Relaxed structures from a DFT study of gaseous NbCl5(OH2); name: aquapentachloroniobium

They can include metastable forms and fragments. An ion may have rearranged or come apart. Learned potentials proposed many of the starting structures.

The neutral form of NbCl5(OH2) (5 Cl, 2 H, 1 Nb and 1 O atoms, singlet), relaxed in ωB97X-D3(BJ):
9
pbc="F F F"
Nb 0.385 0.378 -0.559
Cl 0.043 2.415 0.437
Cl 1.555 1.105 -2.317
Cl 0.444 -1.877 -1.142
Cl 2.081 -0.047 0.961
Cl -1.777 0.458 -1.383
O -0.819 -0.455 1.252
H -0.291 -1.065 1.782
H -1.621 -0.913 0.97

The cation of NbCl5(OH2) (5 Cl, 2 H, 1 Nb and 1 O atoms, charge +1, doublet), relaxed in ωB97X-D3(BJ):
9
pbc="F F F"
Nb 0.553 0.143 -0.585
Cl -0.326 2.274 0.243
Cl 1.685 1.084 -2.215
Cl 0.346 -1.899 -1.435
Cl 2.134 0.026 0.981
Cl -1.679 0.761 -1.277
O -0.708 -0.641 1.156
H -0.354 -0.902 2.015
H -1.65 -0.846 1.118

The anion of NbCl5(OH2) (5 Cl, 2 H, 1 Nb and 1 O atoms, charge -1, doublet), relaxed in ωB97X-D3(BJ):
9
pbc="F F F"
Nb 0.453 0.372 -0.43
Cl 0.087 2.546 0.471
Cl 1.402 1.082 -2.413
Cl 0.648 -2.025 -0.886
Cl 2.235 0.091 1.077
Cl -1.808 0.306 -1.298
O -0.776 -0.53 1.338
H -0.579 -1.464 1.164
H -1.663 -0.378 0.976

The neutral form of NbCl4(OH2) (4 Cl, 2 H, 1 Nb and 1 O atoms, doublet), relaxed in ωB97X-D3(BJ):
8
pbc="F F F"
Nb 0.232 -0.349 -0.681
Cl 0.786 -1.87 -2.298
Cl -1.926 -1.082 -0.332
Cl 0.616 1.547 -1.858
Cl 1.743 -1.063 0.908
O -0.369 1.013 1.07
H -1.285 0.889 1.349
H 0.202 0.916 1.842

The cation of NbCl4(OH2) (4 Cl, 2 H, 1 Nb and 1 O atoms, charge +1, singlet), relaxed in ωB97X-D3(BJ):
8
pbc="F F F"
Nb 0.227 -0.478 -0.659
Cl 0.785 -1.838 -2.297
Cl -1.9 -1.098 -0.469
Cl 0.561 1.456 -1.665
Cl 1.805 -1.081 0.786
O -0.399 0.773 1.164
H -1.285 1.124 1.32
H 0.206 1.142 1.82

The anion of NbCl4(OH2) (4 Cl, 2 H, 1 Nb and 1 O atoms, charge -1, triplet), relaxed in ωB97X-D3(BJ):
8
pbc="F F F"
Nb 0.234 -0.342 -0.698
Cl 0.796 -1.957 -2.37
Cl -2.033 -1.009 -0.196
Cl 0.611 1.669 -1.902
Cl 1.788 -0.955 1.046
O -0.378 1.122 1.099
H -1.245 0.723 1.267
H 0.229 0.747 1.754
